Relaxed crystal structures

MgTiSiO5 (C2/c), relaxed in r2SCAN+U:
{"group": "C2/c", "cell": {"a": 7.579, "b": 7.609, "c": 7.252, "beta": 120.93}, "sites": [["Ti", "4a", 0, 0, 0], ["Mg", "4d", 0.25, 0.25, 0.5], ["Si", "4e", 0, 0.6271, 0.25], ["O", "4e", 0, 0.0982, 0.25], ["O", "8f", 0.3001, -0.0004, 0.127], ["O", "8f", 0.0349, 0.7539, 0.0907]]}

FeTiSiO5 (Cc), relaxed in r2SCAN:
{"group": "Cc", "cell": {"a": 7.546, "b": 7.538, "c": 7.413, "beta": 120.28}, "sites": [["Ti", "4a", 0, 0.0084, 0.019], ["Fe", "4a", 0.2532, 0.2515, 0.5043], ["Si", "4a", -0.0002, 0.6259, 0.2505], ["O", "4a", 0.003, 0.1026, 0.255], ["O", "4a", 0.2997, 0.0004, 0.127], ["O", "4a", 0.6986, 0.0014, 0.8743], ["O", "4a", 0.0351, 0.7539, 0.0957], ["O", "4a", 0.9674, 0.2506, 0.9108]]}

Cs2FeTiO4 (Cmc21), relaxed in r2SCAN+U:
{"group": "Cmc2_1", "cell": {"a": 6.201, "b": 12.645, "c": 8.309}, "sites": [["Cs", "4a", 0, 0.5716, 0.0654], ["Cs", "4a", 0, 0.9095, 0.9229], ["Fe", "4a", 0, 0.3009, 0.1514], ["Ti", "4a", 0, 0.1991, 0.8635], ["O", "4a", 0, 0.3402, 0.9056], ["O", "4a", 0, 0.1444, 0.0652], ["O", "8b", 0.2595, 0.3459, 0.2543]]}

Cs2FeTiO4 (I-4), relaxed in r2SCAN+U:
{"group": "I-4", "cell": {"a": 5.925, "c": 8.846}, "sites": [["Fe", "2a", 0, 0, 0], ["Ti", "2c", 0, 0.5, 0.25], ["Cs", "2b", 0, 0, 0.5], ["Cs", "2d", 0, 0.5, 0.75], ["O", "8g", 0.0798, 0.2585, 0.1339]]}

Cs2FeTiO4 (C2), relaxed in r2SCAN+U:
{"group": "C2", "cell": {"a": 7.455, "b": 10.431, "c": 5.337, "beta": 119.45}, "sites": [["Fe", "2a", 0, 0, 0], ["Ti", "2b", 0, 0.0264, 0.5], ["Cs", "2a", 0, 0.358, 0], ["Cs", "2b", 0, 0.6596, 0.5], ["O", "4c", 0.1532, 0.1069, 0.8468], ["O", "4c", 0.1542, 0.9265, 0.3963]]}

FeTi(BO3)2 (P-3), relaxed in r2SCAN+U:
{"group": "P-3", "cell": {"a": 4.901, "c": 5.311}, "sites": [["Fe", "1a", 0, 0, 0], ["Ti", "1b", 0, 0, 0.5], ["B", "2d", "1/3", "2/3", 0.2717], ["O", "6g", 0.106, 0.3539, 0.2706]]}

FeTiSiO5 (Cc), relaxed in PBEsol:
{"group": "Cc", "cell": {"a": 7.53, "b": 7.514, "c": 7.406, "beta": 120.16}, "sites": [["Ti", "4a", 0, 0.0084, 0.019], ["Fe", "4a", 0.2531, 0.2514, 0.5046], ["Si", "4a", -0.0003, 0.6251, 0.2506], ["O", "4a", 0.0029, 0.1042, 0.2555], ["O", "4a", 0.2986, -0.0008, 0.1257], ["O", "4a", 0.6995, 0.0027, 0.8757], ["O", "4a", 0.0359, 0.754, 0.0956], ["O", "4a", 0.9666, 0.2507, 0.9115]]}

FeTiGeO5 (Cc), relaxed in r2SCAN+U:
{"group": "Cc", "cell": {"a": 7.797, "b": 7.736, "c": 7.514, "beta": 120.72}, "sites": [["Ti", "4a", 0, 0.0078, 0.018], ["Fe", "4a", 0.2407, 0.246, 0.4872], ["Ge", "4a", -0.0011, 0.6257, 0.2454], ["O", "4a", 0, 0.0875, 0.2452], ["O", "4a", 0.2902, -0.0088, 0.1263], ["O", "4a", 0.7037, 0.0123, 0.8613], ["O", "4a", 0.0172, 0.7574, 0.0675], ["O", "4a", 0.9773, 0.2483, 0.9249]]}
